Relaxed structures: Pnma MoO3(100) on I-42d ZnSiAs2(110)

6 cells of MoO3(100) on 2 of ZnSiAs2(110), with [001] along [1-10]; the film is strained by +1.4% and −1.4% in the plane and +0.6% along its normal. The learned potential PET-MAD placed the film on the substrate, for up to three pairs of terminations. DFT then relaxed up to 6 Å on each side of the interface, with the rest of the substrate held and the rest of the film rigid, and the same atoms of each slab alone.

The strained slab of Pnma MoO3(100) alone (36 Mo and 108 O atoms), relaxed in r2SCAN+rVV10:
144
Lattice="4.6433 6.4012 0 -8.8246 6.4012 0 0 0 33.6" pbc="T T F"
O -0.605 4.944 6.879
O -3.547 7.077 6.879
O 1.717 8.143 6.88
O -6.489 9.211 6.879
O -1.224 10.277 6.879
O -4.165 12.412 6.879
Mo -0.497 5.093 8.536
Mo -3.438 7.227 8.536
Mo 1.826 8.293 8.536
Mo -6.38 9.361 8.536
Mo -1.115 10.427 8.536
Mo -4.057 12.56 8.536
O -1.801 3.293 8.736
O -4.744 5.428 8.735
O 0.519 6.495 8.735
O -7.684 7.56 8.735
O -2.422 8.628 8.735
O -5.365 10.763 8.736
O 0.778 3.756 9.093
O -2.163 5.89 9.093
O 3.101 6.955 9.092
O -5.106 8.023 9.092
O 0.159 9.089 9.092
O -2.781 11.224 9.093
O -0.692 4.832 10.903
O -3.634 6.965 10.903
O 1.629 8.032 10.903
O -6.575 9.099 10.903
O -1.312 10.167 10.903
O -4.253 12.301 10.903
O -0.429 2.096 11.247
O -3.372 4.231 11.247
O 1.89 5.298 11.247
O -6.313 6.364 11.247
O -1.05 7.431 11.247
O -3.992 9.565 11.248
Mo 0.582 3.493 11.457
Mo -2.359 5.627 11.457
Mo 2.903 6.694 11.457
Mo -5.301 7.761 11.457
Mo -0.038 8.828 11.457
Mo -2.98 10.962 11.457
O 0.691 3.643 13.118
O -2.251 5.777 13.118
O 3.013 6.844 13.118
O -5.192 7.911 13.118
O 0.071 8.977 13.118
O -2.871 11.111 13.118
O -1.937 3.104 13.711
O -4.879 5.238 13.711
O 0.384 6.305 13.711
O -7.821 7.372 13.711
O -2.557 8.439 13.711
O -5.499 10.573 13.711
Mo -2.04 2.95 15.375
Mo -4.982 5.084 15.375
Mo 0.281 6.151 15.375
Mo -7.923 7.218 15.375
Mo -2.66 8.285 15.375
Mo -5.602 10.418 15.375
O -0.713 4.738 15.588
O -3.655 6.872 15.588
O 1.609 7.939 15.588
O -6.596 9.006 15.588
O -1.333 10.072 15.588
O -4.274 12.206 15.588
O -0.366 2.153 15.931
O -3.307 4.287 15.931
O 1.956 5.354 15.931
O -6.249 6.421 15.931
O -0.986 7.488 15.931
O -3.927 9.621 15.931
O -1.858 3.212 17.732
O -4.8 5.345 17.732
O 0.464 6.412 17.732
O -7.741 7.479 17.732
O -2.478 8.546 17.732
O -5.419 10.68 17.732
O 0.814 3.823 18.076
O -2.127 5.956 18.076
O 3.136 7.023 18.076
O -5.069 8.09 18.076
O 0.194 9.157 18.076
O -2.747 11.291 18.076
Mo -0.187 2.414 18.288
Mo -3.128 4.548 18.288
Mo 2.135 5.615 18.288
Mo -6.07 6.682 18.288
Mo -0.807 7.749 18.288
Mo -3.748 9.882 18.288
O -0.293 2.264 19.953
O -3.234 4.398 19.953
O 2.029 5.465 19.953
O -6.176 6.532 19.953
O -0.913 7.599 19.953
O -3.854 9.732 19.953
O -0.6 4.921 20.575
O -3.541 7.055 20.575
O 1.722 8.122 20.575
O -6.483 9.189 20.575
O -1.22 10.255 20.575
O -4.161 12.389 20.575
Mo -0.496 5.066 22.238
Mo -3.438 7.2 22.238
Mo 1.826 8.266 22.238
Mo -6.379 9.333 22.238
Mo -1.116 10.4 22.238
Mo -4.058 12.534 22.238
O -1.804 3.26 22.454
O -4.746 5.394 22.454
O 0.517 6.461 22.454
O -7.688 7.528 22.454
O -2.424 8.595 22.454
O -5.366 10.728 22.454
O 0.779 3.728 22.788
O -2.163 5.862 22.788
O 3.101 6.929 22.788
O -5.104 7.996 22.788
O 0.159 9.062 22.788
O -2.782 11.196 22.788
O -0.679 4.816 24.606
O -3.621 6.949 24.606
O 1.642 8.016 24.606
O -6.563 9.083 24.606
O -1.299 10.15 24.606
O -4.241 12.284 24.606
O -0.418 2.077 24.972
O -3.359 4.211 24.972
O 1.904 5.278 24.972
O -6.301 6.345 24.972
O -1.038 7.412 24.972
O -3.979 9.546 24.972
Mo 0.594 3.48 25.172
Mo -2.348 5.613 25.172
Mo 2.916 6.68 25.172
Mo -5.289 7.747 25.172
Mo -0.026 8.814 25.172
Mo -2.968 10.948 25.172
O 0.706 3.633 26.827
O -2.235 5.767 26.827
O 3.028 6.834 26.827
O -5.177 7.9 26.827
O 0.086 8.967 26.827
O -2.855 11.101 26.827
